Relaxed surfaces of TeNi5Mo2O14 (R3)

Miller indices refer to the conventional cell with roughly a = 5.1 Å, c = 34.8 Å. A slab's termination, or an adsorbate's site, needn't be the most stable one. Unless it was free, the lattice is the bulk crystal's, which may come from another functional.

A (0001) slab (2 Mo, 5 Ni, 14 O and 1 Te atoms, net moment 2 μB), relaxed in r2SCAN+rVV10+U:
22
Lattice="5.0616 0 0 -2.5308 4.3835 0 0 0 26.0784" pbc="T T F"
O 0 0 7.304
Mo 0 0 8.979
O -0.819 1.512 9.568
O 1.631 2.919 9.568
O -0.812 4.337 9.568
Ni 2.531 1.461 10.56
Ni 0 2.922 10.861
O 3.456 0.054 11.922
O 0.849 1.364 11.922
O 3.287 2.966 11.922
Te 0 0 13.035
Ni 2.531 1.461 13.035
O 1.606 0.053 14.147
O 4.212 1.364 14.147
O 1.774 2.966 14.147
Ni 0 2.922 15.209
Ni 2.531 1.461 15.509
O 0.819 1.511 16.501
O -1.631 2.918 16.501
O 0.812 4.337 16.501
Mo 0 0 17.091
O 0 0 18.766

A (0001) slab (4 Mo, 10 Ni, 28 O and 2 Te atoms, net moment 4 μB), relaxed in r2SCAN+rVV10+U with the first 24 atoms held:
44
Lattice="5.0616 0 0 -2.5308 4.3835 0 0 0 37.7683" pbc="T T F"
Te 0 0 13.034
Ni 2.531 1.461 13.03
O 1.609 0.051 14.145
O 4.213 1.367 14.145
O 1.771 2.965 14.145
Ni 0 2.922 15.211
Ni 2.531 1.461 15.5
O 0.82 1.496 16.492
O -1.645 2.925 16.492
O 0.825 4.346 16.492
Mo 0 0 17.101
O 0 0 18.788
O 0 2.922 18.98
Mo 0 2.922 20.665
O 1.727 0.047 21.269
O 4.157 1.473 21.269
O 1.708 2.864 21.269
Ni 0 0 22.236
Ni 2.531 1.461 22.56
O 0.755 1.504 23.612
O -1.606 2.978 23.612
O 0.851 4.285 23.612
Ni 0 0 24.72
Te 0 2.922 24.724
O 0 0 7.302
Mo 0 0 8.978
O -0.819 1.512 9.566
O 1.631 2.918 9.566
O -0.812 4.337 9.566
Ni 2.531 1.461 10.558
Ni 0 2.922 10.859
O 3.456 0.054 11.92
O 0.849 1.364 11.92
O 3.287 2.966 11.92
O -0.757 1.505 25.835
O 1.606 2.976 25.835
O -0.849 4.287 25.835
Ni 2.531 1.461 26.897
Ni 0 0 27.196
O 3.35 0.05 28.189
O 0.899 1.457 28.189
O 3.343 2.876 28.189
Mo 0 2.922 28.777
O 0 2.922 30.453
